Relaxed structures: Fm-3m CaF2(111) on P21/m TiS3(001)

5 cells of CaF2(111) on 4 of TiS3(001), with [1-21] along [010]; the film is strained by +4.0% and +2.4% in the plane and −3.0% along its normal. The learned potential PET-MAD placed the film on the substrate, for up to three pairs of terminations. DFT then relaxed up to 6 Å on each side of the interface, with the rest of the substrate held and the rest of the film rigid, and the same atoms of each slab alone.

The interface (30 Ca, 60 F, 72 S and 24 Ti atoms), relaxed in r2SCAN+rVV10:
186
Lattice="-6.8057 0 0 -3.4028 -9.9758 0 0 0 56" pbc="T T F"
S -9.364 -8.056 6.822
S -5.961 -8.056 6.822
S -5.95 -5.1 6.818
S -2.547 -5.1 6.818
S -5.961 -3.068 6.822
S -2.558 -3.068 6.822
S -5.95 -0.112 6.818
S -2.547 -0.112 6.818
Ti -7.656 -9.071 8.318
Ti -4.253 -9.071 8.318
Ti -7.656 -4.083 8.318
Ti -4.253 -4.083 8.318
S -7.656 -6.577 9.218
S -4.253 -6.577 9.218
S -4.253 -1.589 9.218
S -0.85 -1.589 9.218
S -9.357 -9.076 10.082
S -5.954 -9.076 10.082
S -5.954 -4.088 10.082
S -2.551 -4.088 10.082
Ti -5.955 -6.582 10.978
Ti -2.552 -6.582 10.978
Ti -5.955 -1.594 10.978
Ti -2.552 -1.594 10.978
S -7.656 -7.607 12.466
S -4.253 -7.607 12.466
S -7.656 -5.578 12.494
S -4.253 -5.578 12.494
S -7.656 -2.619 12.466
S -4.253 -2.619 12.466
S -4.253 -0.59 12.494
S -0.851 -0.59 12.494
S -9.358 -8.945 15.528
S -5.955 -8.945 15.528
S -5.955 -3.958 15.528
S -2.552 -3.958 15.528
S -5.955 -6.916 15.555
S -2.552 -6.916 15.555
S -5.955 -1.928 15.555
S -2.552 -1.928 15.555
Ti -7.656 -7.941 17.044
Ti -4.253 -7.941 17.044
Ti -7.656 -2.954 17.044
Ti -4.253 -2.954 17.044
S -7.656 -5.444 17.941
S -4.253 -5.444 17.941
S -4.253 -0.456 17.941
S -0.851 -0.456 17.941
S -9.358 -7.942 18.817
S -5.955 -7.942 18.817
S -5.955 -2.954 18.817
S -2.552 -2.954 18.817
Ti -5.955 -5.445 19.714
Ti -2.552 -5.445 19.714
Ti -5.955 -0.457 19.714
Ti -2.552 -0.457 19.714
S -7.656 -9.429 21.23
S -4.253 -9.429 21.23
S -7.656 -6.47 21.203
S -4.253 -6.47 21.203
S -7.656 -4.441 21.23
S -4.253 -4.441 21.23
S -4.253 -1.482 21.203
S -0.851 -1.482 21.203
S -9.358 -7.809 24.265
S -5.955 -7.809 24.265
S -5.955 -5.779 24.292
S -2.552 -5.779 24.292
S -5.955 -2.821 24.265
S -2.552 -2.821 24.265
S -5.955 -0.791 24.292
S -2.552 -0.791 24.292
Ti -7.656 -6.805 25.781
Ti -4.253 -6.805 25.781
Ti -4.253 -1.817 25.781
Ti -0.851 -1.817 25.781
S -7.655 -9.303 26.674
S -4.253 -9.29 26.674
S -7.651 -4.308 26.675
S -4.253 -4.31 26.675
S -5.953 -6.805 27.55
S -2.552 -6.804 27.551
S -5.953 -1.817 27.55
S -2.552 -1.818 27.551
Ti -9.355 -9.285 28.444
Ti -5.952 -9.309 28.445
Ti -5.949 -4.308 28.449
Ti -2.548 -4.311 28.445
S -7.636 -8.269 29.915
S -7.656 -5.327 29.947
S -4.243 -5.328 29.939
S -4.239 -3.29 29.934
S -0.826 -0.352 29.911
S -4.278 -8.294 29.971
S -7.661 -3.295 29.953
S -4.276 -0.326 29.969
F -9.254 -8.374 32.54
F -5.858 -6.373 32.524
F -2.456 -4.371 32.54
F -5.857 -2.372 32.527
F -2.448 -0.373 32.539
Ca -8.11 -6.372 33.247
Ca -1.306 -2.373 33.248
Ca -4.713 -8.356 33.258
Ca -4.71 -4.374 33.259
Ca -4.713 -0.39 33.258
F -6.982 -8.362 33.985
F -3.581 -6.369 33.981
F -6.979 -4.373 33.976
F -3.581 -2.377 33.982
F -0.177 -0.383 33.986
F -4.697 -8.361 35.541
F -8.101 -6.366 35.532
F -4.697 -4.373 35.536
F -1.295 -2.38 35.533
F -4.697 -0.384 35.541
Ca -6.966 -8.363 36.274
Ca -3.562 -6.368 36.274
Ca -6.967 -4.373 36.272
Ca -3.562 -2.377 36.274
Ca -0.161 -0.383 36.275
F -9.234 -8.362 36.999
F -5.833 -6.367 36.998
F -2.429 -4.373 36.999
F -5.833 -2.379 36.998
F -2.429 -0.384 36.999
F -6.952 -8.363 38.58
F -3.55 -6.368 38.58
F -6.952 -4.373 38.58
F -3.55 -2.377 38.58
F -0.147 -0.382 38.58
Ca -9.222 -8.363 39.308
Ca -5.819 -6.368 39.308
Ca -2.416 -4.373 39.308
Ca -5.819 -2.378 39.308
Ca -2.416 -0.383 39.308
F -4.686 -8.363 40.036
F -8.088 -6.368 40.036
F -4.686 -4.373 40.036
F -1.283 -2.378 40.036
F -4.686 -0.383 40.036
F -9.221 -8.363 41.619
F -5.818 -6.368 41.619
F -2.415 -4.373 41.619
F -5.818 -2.377 41.619
F -2.415 -0.382 41.619
Ca -4.685 -8.363 42.347
Ca -8.088 -6.368 42.347
Ca -4.685 -4.373 42.347
Ca -1.282 -2.378 42.347
Ca -4.685 -0.383 42.347
F -6.954 -8.363 43.075
F -3.551 -6.368 43.075
F -6.954 -4.373 43.075
F -3.551 -2.378 43.075
F -0.148 -0.383 43.075
F -4.672 -8.364 44.659
F -8.075 -6.369 44.659
F -4.672 -4.374 44.659
F -1.27 -2.378 44.659
F -4.672 -0.383 44.659
Ca -6.944 -8.363 45.39
Ca -3.541 -6.368 45.39
Ca -6.944 -4.373 45.39
Ca -3.541 -2.378 45.39
Ca -0.139 -0.383 45.39
F -9.207 -8.363 46.126
F -5.804 -6.368 46.126
F -2.401 -4.373 46.126
F -5.804 -2.378 46.126
F -2.401 -0.383 46.126
F -6.919 -8.363 47.677
F -3.516 -6.368 47.677
F -6.919 -4.373 47.677
F -3.516 -2.377 47.677
F -6.919 -0.382 47.677
Ca -9.191 -8.365 48.421
Ca -5.788 -6.37 48.421
Ca -2.386 -4.375 48.421
Ca -5.788 -2.38 48.421
Ca -2.386 -0.385 48.421
F -4.644 -8.361 49.172
F -8.047 -6.365 49.172
F -4.644 -4.37 49.172
F -1.241 -2.375 49.172
F -4.644 -0.38 49.172

The strained slab of Fm-3m CaF2(111) alone (30 Ca and 60 F atoms), relaxed in r2SCAN+rVV10:
90
Lattice="-6.8057 0 0 -3.4028 -9.9758 0 0 0 30.24" pbc="T T F"
F -9.248 -8.363 6.801
F -5.845 -6.368 6.801
F -2.442 -4.373 6.801
F -5.845 -2.378 6.801
F -2.442 -0.383 6.801
Ca -4.705 -8.363 7.533
Ca -8.108 -6.368 7.533
Ca -4.705 -4.373 7.533
Ca -1.302 -2.377 7.533
Ca -4.705 -0.382 7.533
F -6.975 -8.363 8.271
F -3.572 -6.368 8.271
F -6.975 -4.373 8.271
F -3.572 -2.377 8.271
F -0.169 -0.382 8.271
F -4.693 -8.363 9.82
F -8.095 -6.367 9.82
F -4.693 -4.372 9.82
F -1.29 -2.377 9.82
F -4.693 -0.382 9.82
Ca -6.962 -8.362 10.563
Ca -3.559 -6.367 10.563
Ca -6.962 -4.372 10.563
Ca -3.559 -2.377 10.563
Ca -0.156 -0.381 10.563
F -9.231 -8.362 11.292
F -5.828 -6.367 11.292
F -2.425 -4.372 11.292
F -5.828 -2.377 11.292
F -2.425 -0.382 11.292
F -6.949 -8.361 12.873
F -3.546 -6.366 12.873
F -6.949 -4.371 12.873
F -3.546 -2.376 12.873
F -0.143 -0.381 12.873
Ca -9.218 -8.362 13.601
Ca -5.815 -6.367 13.601
Ca -2.413 -4.371 13.601
Ca -5.815 -2.376 13.601
Ca -2.413 -0.381 13.601
F -4.682 -8.362 14.33
F -8.085 -6.367 14.33
F -4.682 -4.371 14.33
F -1.279 -2.376 14.33
F -4.682 -0.381 14.33
F -9.217 -8.361 15.912
F -5.814 -6.366 15.912
F -2.412 -4.371 15.912
F -5.814 -2.376 15.912
F -2.412 -0.381 15.912
Ca -4.681 -8.362 16.64
Ca -8.084 -6.367 16.64
Ca -4.681 -4.371 16.64
Ca -1.278 -2.376 16.64
Ca -4.681 -0.381 16.64
F -6.95 -8.362 17.368
F -3.548 -6.367 17.368
F -6.95 -4.371 17.368
F -3.548 -2.376 17.368
F -0.145 -0.381 17.368
F -4.669 -8.362 18.952
F -8.071 -6.367 18.952
F -4.669 -4.372 18.952
F -1.266 -2.377 18.952
F -4.669 -0.382 18.952
Ca -6.941 -8.362 19.683
Ca -3.538 -6.367 19.683
Ca -6.941 -4.371 19.683
Ca -3.538 -2.376 19.683
Ca -0.135 -0.381 19.683
F -9.203 -8.361 20.419
F -5.801 -6.366 20.419
F -2.398 -4.371 20.419
F -5.801 -2.376 20.419
F -2.398 -0.381 20.419
F -6.915 -8.361 21.97
F -3.513 -6.366 21.97
F -6.915 -4.371 21.97
F -3.513 -2.376 21.97
F -6.915 -0.381 21.97
Ca -9.188 -8.364 22.714
Ca -5.785 -6.368 22.714
Ca -2.382 -4.373 22.714
Ca -5.785 -2.378 22.714
Ca -2.382 -0.383 22.714
F -4.641 -8.359 23.465
F -8.043 -6.364 23.465
F -4.641 -4.369 23.465
F -1.238 -2.373 23.465
F -4.641 -0.378 23.465
